Relaxed crystal structures

Ba4RuO6 (I4/mmm), relaxed in r2SCAN:
{"group": "I4/mmm", "cell": {"a": 3.975, "c": 24.406}, "sites": [["Ba", "4e", 0, 0, 0.4195], ["Ba", "4e", 0, 0, 0.1942], ["Ru", "2a", 0, 0, 0], ["O", "4c", 0, 0.5, 0], ["O", "4e", 0, 0, 0.0845], ["O", "4e", 0, 0, 0.3052]]}

Ba6RuO8 (I4/mmm), relaxed in r2SCAN:
{"group": "I4/mmm", "cell": {"a": 3.964, "c": 35.454}, "sites": [["Ba", "4e", 0, 0, 0.4445], ["Ba", "4e", 0, 0, 0.1339], ["Ba", "4e", 0, 0, 0.2888], ["Ru", "2a", 0, 0, 0], ["O", "4c", 0, 0.5, 0], ["O", "4e", 0, 0, 0.0583], ["O", "4e", 0, 0, 0.3657], ["O", "4e", 0, 0, 0.2108]]}

Ba4RuO5 (Immm), relaxed in r2SCAN:
{"group": "Immm", "cell": {"a": 3.92, "b": 3.97, "c": 24.486}, "sites": [["Ba", "4i", 0, 0, 0.419], ["Ba", "4i", 0, 0, 0.194], ["Ru", "2a", 0, 0, 0], ["O", "2b", 0.5, 0, 0], ["O", "4i", 0, 0, 0.0847], ["O", "4i", 0, 0, 0.3062]]}

Ba12Ru2O15 (C2/m), relaxed in r2SCAN:
{"group": "C2/m", "cell": {"a": 35.658, "b": 3.953, "c": 7.96, "beta": 96.41}, "sites": [["Ru", "2a", 0, 0, 0], ["Ru", "2c", 0, 0, 0.5], ["O", "2b", 0, 0.5, 0], ["O", "4i", 0, 0, 0.2561], ["O", "4i", 0.0602, 0, 0.0302], ["O", "4i", 0.056, 0, 0.5279], ["Ba", "4i", 0.1342, 0, 0.067], ["Ba", "4i", 0.1337, 0, 0.5669], ["O", "4i", 0.2115, 0, 0.1064], ["O", "4i", 0.2105, 0, 0.6048], ["Ba", "4i", 0.2888, 0, 0.1445], ["Ba", "4i", 0.2888, 0, 0.6442], ["O", "4i", 0.3661, 0, 0.1846], ["O", "4i", 0.3659, 0, 0.6815], ["Ba", "4i", 0.4446, 0, 0.2142], ["Ba", "4i", 0.4446, 0, 0.7305]]}

BaO (Fm-3m), relaxed in SCAN:
{"group": "Fm-3m", "cell": {"a": 5.536}, "sites": [["Ba", "4a", 0, 0, 0], ["O", "4b", 0.5, 0.5, 0.5]]}

Ba16Ru3O20 (Immm), relaxed in r2SCAN:
{"group": "Immm", "cell": {"a": 3.995, "b": 3.957, "c": 94.88}, "sites": [["Ru", "2a", 0, 0, 0], ["Ru", "4i", 0, 0, 0.4295], ["O", "2b", 0.5, 0, 0], ["O", "2d", 0, 0.5, 0], ["O", "4j", 0.5, 0, 0.4294], ["O", "4i", 0, 0, 0.0223], ["O", "4i", 0, 0, 0.12], ["O", "4i", 0, 0, 0.1777], ["O", "4i", 0, 0, 0.2355], ["O", "4i", 0, 0, 0.2934], ["O", "4i", 0, 0, 0.3513], ["O", "4i", 0, 0, 0.4084], ["O", "4i", 0, 0, 0.4502], ["Ba", "4i", 0, 0, 0.0497], ["Ba", "4i", 0, 0, 0.0906], ["Ba", "4i", 0, 0, 0.1488], ["Ba", "4i", 0, 0, 0.2066], ["Ba", "4i", 0, 0, 0.2645], ["Ba", "4i", 0, 0, 0.3223], ["Ba", "4i", 0, 0, 0.38], ["Ba", "4i", 0, 0, 0.48]]}

Ba10Ru2O13 (Cmmm), relaxed in r2SCAN:
{"group": "Cmmm", "cell": {"a": 8.008, "b": 7.929, "c": 14.87}, "sites": [["Ru", "4i", 0, 0.2608, 0], ["O", "2a", 0, 0, 0], ["O", "4e", 0.25, 0.25, 0], ["O", "8n", 0, 0.27, 0.1357], ["Ba", "8o", 0.2422, 0, 0.1293], ["Ba", "8n", 0, 0.2521, 0.3166], ["O", "8o", 0.2411, 0, 0.317], ["O", "4j", 0, 0.2553, 0.5], ["Ba", "4h", 0.2486, 0, 0.5]]}

Ba15Ru3O19 (Pmmm), relaxed in r2SCAN:
{"group": "Pmmm", "cell": {"a": 12.006, "b": 3.96, "c": 14.899}, "sites": [["Ru", "1a", 0, 0, 0], ["Ru", "2i", 0.3336, 0, 0], ["O", "1e", 0, 0.5, 0], ["O", "2i", 0.1702, 0, 0], ["O", "1b", 0.5, 0, 0], ["O", "2q", 0, 0, 0.1432], ["O", "4w", 0.3358, 0, 0.1331], ["Ba", "4x", 0.161, 0.5, 0.1293], ["Ba", "2t", 0.5, 0.5, 0.1307], ["Ba", "2q", 0, 0, 0.3167], ["Ba", "4w", 0.332, 0, 0.3169], ["O", "4x", 0.169, 0.5, 0.3175], ["O", "2t", 0.5, 0.5, 0.3149], ["O", "1c", 0, 0, 0.5], ["O", "2j", 0.3344, 0, 0.5], ["Ba", "2l", 0.1659, 0.5, 0.5], ["Ba", "1h", 0.5, 0.5, 0.5]]}

Ba10RuO11 (Immm), relaxed in r2SCAN:
{"group": "Immm", "cell": {"a": 3.92, "b": 3.942, "c": 57.744}, "sites": [["Ru", "2a", 0, 0, 0], ["O", "2b", 0.5, 0, 0], ["O", "4i", 0, 0, 0.036], ["O", "4i", 0, 0, 0.1302], ["O", "4i", 0, 0, 0.226], ["O", "4i", 0, 0, 0.3219], ["O", "4i", 0, 0, 0.4176], ["Ba", "4i", 0, 0, 0.0825], ["Ba", "4i", 0, 0, 0.1781], ["Ba", "4i", 0, 0, 0.274], ["Ba", "4i", 0, 0, 0.3698], ["Ba", "4i", 0, 0, 0.4656]]}

Ba12Ru3O17 (Immm), relaxed in r2SCAN:
{"group": "Immm", "cell": {"a": 11.914, "b": 3.988, "c": 24.394}, "sites": [["Ru", "2a", 0, 0, 0], ["Ru", "4e", 0.3339, 0, 0], ["O", "4e", 0.163, 0, 0], ["O", "2b", 0.5, 0, 0], ["O", "4f", 0.3331, 0.5, 0], ["O", "4i", 0, 0, 0.0807], ["O", "8m", 0.3318, 0, 0.0862], ["Ba", "4i", 0, 0, 0.1939], ["Ba", "8m", 0.3346, 0, 0.1944], ["O", "4i", 0, 0, 0.3033], ["O", "8m", 0.3339, 0, 0.3065], ["Ba", "4i", 0, 0, 0.4209], ["Ba", "8m", 0.3265, 0, 0.4192]]}

Ba4RuO5 (Immm), relaxed in SCAN:
{"group": "Immm", "cell": {"a": 4.001, "b": 3.934, "c": 24.215}, "sites": [["Ba", "4i", 0, 0, 0.4206], ["Ba", "4i", 0, 0, 0.194], ["Ru", "2a", 0, 0, 0], ["O", "2b", 0.5, 0, 0], ["O", "4i", 0, 0, 0.0832], ["O", "4i", 0, 0, 0.3059]]}
